Relaxed structures from a DFT study of N(CH3)2 adsorbed on Sc/Si-terminated ScSi(010) (axes c < a < b)

They can include metastable forms and reference structures, such as a clean host or a free molecule. Learned potentials proposed many of the starting structures, and made any amorphous part.

A slab (C2H6NSc32Si32), relaxed in rev-vdW-DF2 with the first 32 atoms held:
73
Lattice="10.8048 0 0 -0.896 10.7675 0 0 0 25" pbc="T T F"
Sc 0.619 0.673 6
Sc 6.022 0.673 6
Sc 3.096 3.365 6
Sc 8.499 3.365 6
Sc 0.171 6.057 6
Sc 5.574 6.057 6
Sc 2.648 8.749 6
Sc 8.051 8.749 6
Si 3.321 0.673 6.562
Si 8.723 0.673 6.562
Si 0.395 3.365 6.562
Si 5.798 3.365 6.562
Si 2.873 6.057 6.562
Si 8.275 6.057 6.562
Si -0.053 8.749 6.562
Si 5.35 8.749 6.562
Si 4.559 2.019 8.182
Si 9.961 2.019 8.182
Si 1.634 4.711 8.182
Si 7.036 4.711 8.182
Si 4.111 7.403 8.182
Si 9.514 7.403 8.182
Si 1.186 10.095 8.182
Si 6.588 10.095 8.182
Sc 1.858 2.019 8.744
Sc 7.26 2.019 8.744
Sc 4.335 4.711 8.744
Sc 9.738 4.711 8.744
Sc 1.41 7.403 8.744
Sc 6.812 7.403 8.744
Sc 3.887 10.095 8.744
Sc 9.289 10.095 8.744
Sc 4.559 2.019 10.941
Sc 9.961 2.019 10.944
Sc 7.019 4.726 10.922
Sc 4.111 7.403 10.938
Sc 9.514 7.403 10.941
Sc 1.203 10.079 10.922
Sc 1.621 4.697 10.959
Sc 6.601 10.108 10.959
Si 1.864 2.02 11.488
Si 7.254 2.018 11.488
Si 4.314 4.709 11.507
Si 9.738 4.717 11.489
Si 1.41 7.381 11.507
Si 6.813 7.424 11.507
Si 3.909 10.097 11.507
Si 9.289 10.088 11.488
Si 0.681 0.616 13.032
Si 8.437 3.421 13.032
Si 6.072 0.688 13.186
Si 3.046 3.35 13.186
Si 0.161 6.006 13.186
Si 5.558 6.071 13.164
Si 2.664 8.734 13.164
Si 8.062 8.799 13.186
Sc 3.346 0.658 13.567
Sc 5.772 3.38 13.567
Sc 2.859 6.042 13.597
Sc 8.258 6.081 13.567
Sc -0.036 8.724 13.567
Sc 5.364 8.764 13.597
Sc 8.875 0.837 13.787
Sc 0.243 3.199 13.789
N 9.961 2.017 15.475
H 0.71 0.594 15.791
H 8.403 3.434 15.792
C 0.015 1.221 16.37
C 9.092 2.801 16.37
H 10.222 0.554 17.028
H 0.614 1.866 17.047
H 8.485 2.147 17.032
H 9.682 3.459 17.044

A slab (C2H6NSc32Si32), relaxed in rev-vdW-DF2 with the first 32 atoms held:
73
Lattice="10.8048 0 0 -0.896 10.7675 0 0 0 25" pbc="T T F"
Sc 0.619 0.673 6
Sc 6.022 0.673 6
Sc 3.096 3.365 6
Sc 8.499 3.365 6
Sc 0.171 6.057 6
Sc 5.574 6.057 6
Sc 2.648 8.749 6
Sc 8.051 8.749 6
Si 3.321 0.673 6.562
Si 8.723 0.673 6.562
Si 0.395 3.365 6.562
Si 5.798 3.365 6.562
Si 2.873 6.057 6.562
Si 8.275 6.057 6.562
Si -0.053 8.749 6.562
Si 5.35 8.749 6.562
Si 4.559 2.019 8.182
Si 9.961 2.019 8.182
Si 1.634 4.711 8.182
Si 7.036 4.711 8.182
Si 4.111 7.403 8.182
Si 9.514 7.403 8.182
Si 1.186 10.095 8.182
Si 6.588 10.095 8.182
Sc 1.858 2.019 8.744
Sc 7.26 2.019 8.744
Sc 4.335 4.711 8.744
Sc 9.738 4.711 8.744
Sc 1.41 7.403 8.744
Sc 6.812 7.403 8.744
Sc 3.887 10.095 8.744
Sc 9.289 10.095 8.744
Sc 4.576 2.004 10.922
Sc 1.634 4.711 10.944
Sc 7.036 4.711 10.942
Sc 9.497 7.419 10.922
Sc 1.186 10.095 10.941
Sc 6.588 10.095 10.938
Sc 9.974 2.033 10.959
Sc 4.099 7.389 10.959
Si 1.857 2.013 11.489
Si 7.282 2.021 11.506
Si 4.342 4.713 11.488
Si 9.731 4.71 11.488
Si 1.411 7.41 11.488
Si 6.791 7.401 11.506
Si 3.887 10.073 11.506
Si 9.29 10.117 11.506
Si 3.158 3.309 13.032
Si 0.11 6.114 13.031
Si 0.63 0.725 13.186
Si 6.038 0.659 13.164
Si 8.549 3.381 13.186
Si 5.524 6.042 13.186
Si 2.638 8.698 13.185
Si 8.035 8.764 13.164
Sc 3.338 0.649 13.566
Sc 8.737 0.688 13.597
Sc 5.824 3.35 13.567
Sc 8.25 6.072 13.567
Sc 5.336 8.734 13.597
Sc -0.07 8.774 13.566
Sc 0.548 3.532 13.789
Sc 2.721 5.894 13.786
N 1.635 4.716 15.473
H 3.182 3.288 15.793
H 0.087 6.145 15.79
C 2.498 3.927 16.37
C 0.778 5.514 16.368
H 1.905 3.276 17.047
H 3.11 4.58 17.029
H 0.174 4.87 17.042
H 1.377 6.176 17.03

A slab (C2H6NSc32Si32), relaxed in rev-vdW-DF2 with the first 32 atoms held:
73
Lattice="10.8048 0 0 -0.896 10.7675 0 0 0 25" pbc="T T F"
Sc 0.619 0.673 6
Sc 6.022 0.673 6
Sc 3.096 3.365 6
Sc 8.499 3.365 6
Sc 0.171 6.057 6
Sc 5.574 6.057 6
Sc 2.648 8.749 6
Sc 8.051 8.749 6
Si 3.321 0.673 6.562
Si 8.723 0.673 6.562
Si 0.395 3.365 6.562
Si 5.798 3.365 6.562
Si 2.873 6.057 6.562
Si 8.275 6.057 6.562
Si -0.053 8.749 6.562
Si 5.35 8.749 6.562
Si 4.559 2.019 8.182
Si 9.961 2.019 8.182
Si 1.634 4.711 8.182
Si 7.036 4.711 8.182
Si 4.111 7.403 8.182
Si 9.514 7.403 8.182
Si 1.186 10.095 8.182
Si 6.588 10.095 8.182
Sc 1.858 2.019 8.744
Sc 7.26 2.019 8.744
Sc 4.335 4.711 8.744
Sc 9.738 4.711 8.744
Sc 1.41 7.403 8.744
Sc 6.812 7.403 8.744
Sc 3.887 10.095 8.744
Sc 9.289 10.095 8.744
Sc 4.56 2.02 10.945
Sc 9.961 2.022 10.933
Sc 1.631 4.71 10.933
Sc 7.036 4.711 10.94
Sc 4.114 7.402 10.933
Sc 9.513 7.403 10.94
Sc 1.184 10.093 10.945
Sc 6.588 10.091 10.933
Si 1.859 2.018 11.514
Si 7.257 2.016 11.494
Si 4.332 4.708 11.493
Si 9.735 4.713 11.497
Si 1.413 7.405 11.493
Si 6.814 7.4 11.497
Si 3.886 10.095 11.514
Si 9.292 10.098 11.493
Si 0.604 0.679 13.137
Si 6.036 0.667 13.137
Si 3.089 3.379 13.137
Si 2.655 8.734 13.136
Si 8.49 3.364 13.159
Si 5.574 6.048 13.159
Si 0.171 6.065 13.159
Si 8.059 8.749 13.159
Sc 8.723 0.673 13.571
Sc 5.783 3.349 13.595
Sc 0.385 3.374 13.575
Sc 2.872 6.056 13.571
Sc 8.275 6.056 13.579
Sc 5.36 8.739 13.575
Sc -0.039 8.764 13.595
Sc 3.32 0.672 13.786
N 3.321 0.669 15.832
H 1.792 2.103 16.03
H 3.954 10.003 16.027
C 2.453 1.48 16.658
C 3.292 10.623 16.656
H 4.838 0.471 17.316
H 1.802 0.862 17.315
H 3.025 2.166 17.321
H 2.719 9.934 17.316

A slab (C2H6NSc32Si32), relaxed in rev-vdW-DF2 with the first 32 atoms held:
73
Lattice="10.8048 0 0 -0.896 10.7675 0 0 0 25" pbc="T T F"
Sc 0.619 0.673 6
Sc 6.022 0.673 6
Sc 3.096 3.365 6
Sc 8.499 3.365 6
Sc 0.171 6.057 6
Sc 5.574 6.057 6
Sc 2.648 8.749 6
Sc 8.051 8.749 6
Si 3.321 0.673 6.562
Si 8.723 0.673 6.562
Si 0.395 3.365 6.562
Si 5.798 3.365 6.562
Si 2.873 6.057 6.562
Si 8.275 6.057 6.562
Si -0.053 8.749 6.562
Si 5.35 8.749 6.562
Si 4.559 2.019 8.182
Si 9.961 2.019 8.182
Si 1.634 4.711 8.182
Si 7.036 4.711 8.182
Si 4.111 7.403 8.182
Si 9.514 7.403 8.182
Si 1.186 10.095 8.182
Si 6.588 10.095 8.182
Sc 1.858 2.019 8.744
Sc 7.26 2.019 8.744
Sc 4.335 4.711 8.744
Sc 9.738 4.711 8.744
Sc 1.41 7.403 8.744
Sc 6.812 7.403 8.744
Sc 3.887 10.095 8.744
Sc 9.289 10.095 8.744
Sc 4.563 2.022 10.945
Sc 9.97 2.017 10.929
Sc 1.634 4.711 10.937
Sc 7.035 4.71 10.947
Sc 4.109 7.408 10.931
Sc 9.51 7.403 10.946
Sc 1.187 10.099 10.938
Sc 6.589 10.093 10.935
Si 1.868 2.022 11.501
Si 7.267 2.018 11.49
Si 4.336 4.711 11.49
Si 9.734 4.714 11.508
Si 1.402 7.402 11.496
Si 6.816 7.405 11.51
Si 3.89 10.103 11.497
Si 9.288 10.089 11.499
Si 8.523 3.335 13.099
Si 5.542 6.078 13.099
Si 0.625 0.67 13.159
Si 6.026 0.688 13.159
Si 3.117 3.372 13.169
Si 0.161 6.057 13.153
Si 8.05 8.747 13.164
Si 2.645 8.755 13.159
Sc 3.327 0.679 13.582
Sc 8.73 0.677 13.572
Sc 0.405 3.357 13.577
Sc 5.845 3.401 13.649
Sc 2.862 6.066 13.565
Sc -0.055 8.748 13.582
Sc 5.342 8.759 13.576
Sc 8.214 5.999 13.777
H 5.697 4.755 15.628
N 7.75 5.194 15.653
H 6.8 3.277 15.796
C 6.651 4.38 16.065
H 9.781 5.51 16.147
H 9.234 3.818 16.354
C 8.922 4.889 16.452
H 6.496 4.352 17.164
H 8.744 5.073 17.533
